Relaxed structures: RbMg2AsSe

Biaxial strain was applied to RbMg2AsSe in the (001) plane. Positive strain is tensile. Indices refer to the conventional cell of the ordered crystal (I-4m2). The atoms and the rest of the lattice relaxed, so that the only stress is the imposed one.

RbMg2AsSe (I-4m2), relaxed in PBE+D3(BJ) (Quantum ESPRESSO):
{"group": "I-4m2", "cell": {"a": 4.664, "c": 14.546}, "sites": [["As", "2b", 0, 0, 0.5], ["Mg", "4f", 0, 0.5, 0.0795], ["Rb", "2d", 0, 0.5, 0.75], ["Se", "2c", 0, 0.5, 0.25]]}

RbMg2AsSe (I-4m2), relaxed in PBEsol+D3 (SIESTA):
{"group": "I-4m2", "cell": {"a": 4.649, "c": 14.622}, "sites": [["As", "2b", 0, 0, 0.5], ["Mg", "4f", 0, 0.5, 0.0794], ["Rb", "2d", 0, 0.5, 0.75], ["Se", "2c", 0, 0.5, 0.25]]}

RbMg2AsSe (I-4m2), -0.5% biaxial strain in the (001) plane, relaxed in PBEsol (VASP):
{"group": "I-4m2", "cell": {"a": 4.644, "c": 14.629}, "sites": [["As", "2b", 0, 0, 0.5], ["Mg", "4f", 0, 0.5, 0.0803], ["Rb", "2d", 0, 0.5, 0.75], ["Se", "2c", 0, 0.5, 0.25]]}

RbMg2AsSe (I-4m2), -0.5% biaxial strain in the (001) plane, relaxed in PBEsol+D3 (SIESTA):
{"group": "I-4m2", "cell": {"a": 4.626, "c": 14.662}, "sites": [["As", "2b", 0, 0, 0.5], ["Mg", "4f", 0, 0.5, 0.0798], ["Rb", "2d", 0, 0.5, 0.75], ["Se", "2c", 0, 0.5, 0.25]]}

RbMg2AsSe (I-4m2), -1% biaxial strain in the (001) plane, relaxed in PBEsol (VASP):
{"group": "I-4m2", "cell": {"a": 4.621, "c": 14.664}, "sites": [["As", "2b", 0, 0, 0.5], ["Mg", "4f", 0, 0.5, 0.0807], ["Rb", "2d", 0, 0.5, 0.75], ["Se", "2c", 0, 0.5, 0.25]]}

RbMg2AsSe (I-4m2), -1% biaxial strain in the (001) plane, relaxed in PBEsol+D3 (SIESTA):
{"group": "I-4m2", "cell": {"a": 4.603, "c": 14.704}, "sites": [["As", "2b", 0, 0, 0.5], ["Mg", "4f", 0, 0.5, 0.0802], ["Rb", "2d", 0, 0.5, 0.75], ["Se", "2c", 0, 0.5, 0.25]]}

RbMg2AsSe (I-4m2), -1.5% biaxial strain in the (001) plane, relaxed in PBEsol (VASP):
{"group": "I-4m2", "cell": {"a": 4.597, "c": 14.7}, "sites": [["As", "2b", 0, 0, 0.5], ["Mg", "4f", 0, 0.5, 0.081], ["Rb", "2d", 0, 0.5, 0.75], ["Se", "2c", 0, 0.5, 0.25]]}

RbMg2AsSe (I-4m2), -1.5% biaxial strain in the (001) plane, relaxed in PBE+D3(BJ) (Quantum ESPRESSO):
{"group": "I-4m2", "cell": {"a": 4.594, "c": 14.65}, "sites": [["As", "2b", 0, 0, 0.5], ["Mg", "4f", 0, 0.5, 0.0806], ["Rb", "2d", 0, 0.5, 0.75], ["Se", "2c", 0, 0.5, 0.25]]}

RbMg2AsSe (I-4m2), -1.5% biaxial strain in the (001) plane, relaxed in r2SCAN (VASP):
{"group": "I-4m2", "cell": {"a": 4.623, "c": 14.633}, "sites": [["As", "2b", 0, 0, 0.5], ["Mg", "4f", 0, 0.5, 0.0807], ["Rb", "2d", 0, 0.5, 0.75], ["Se", "2c", 0, 0.5, 0.25]]}

RbMg2AsSe (I-4m2), -1.5% biaxial strain in the (001) plane, relaxed in PBEsol+D3 (SIESTA):
{"group": "I-4m2", "cell": {"a": 4.58, "c": 14.745}, "sites": [["As", "2b", 0, 0, 0.5], ["Mg", "4f", 0, 0.5, 0.0806], ["Rb", "2d", 0, 0.5, 0.75], ["Se", "2c", 0, 0.5, 0.25]]}

RbMg2AsSe (I-4m2), -1.5% biaxial strain in the (001) plane, other dimensions held, relaxed in PBEsol (VASP):
{"group": "I-4m2", "cell": {"a": 4.597, "c": 14.593}, "sites": [["As", "2b", 0, 0, 0.5], ["Mg", "4f", 0, 0.5, 0.0805], ["Rb", "2d", 0, 0.5, 0.75], ["Se", "2c", 0, 0.5, 0.25]]}

RbMg2AsSe (I-4m2), -1.5% biaxial strain in the (001) plane, other dimensions held, relaxed in PBEsol+D3 (SIESTA):
{"group": "I-4m2", "cell": {"a": 4.58, "c": 14.622}, "sites": [["As", "2b", 0, 0, 0.5], ["Mg", "4f", 0, 0.5, 0.08], ["Rb", "2d", 0, 0.5, 0.75], ["Se", "2c", 0, 0.5, 0.25]]}
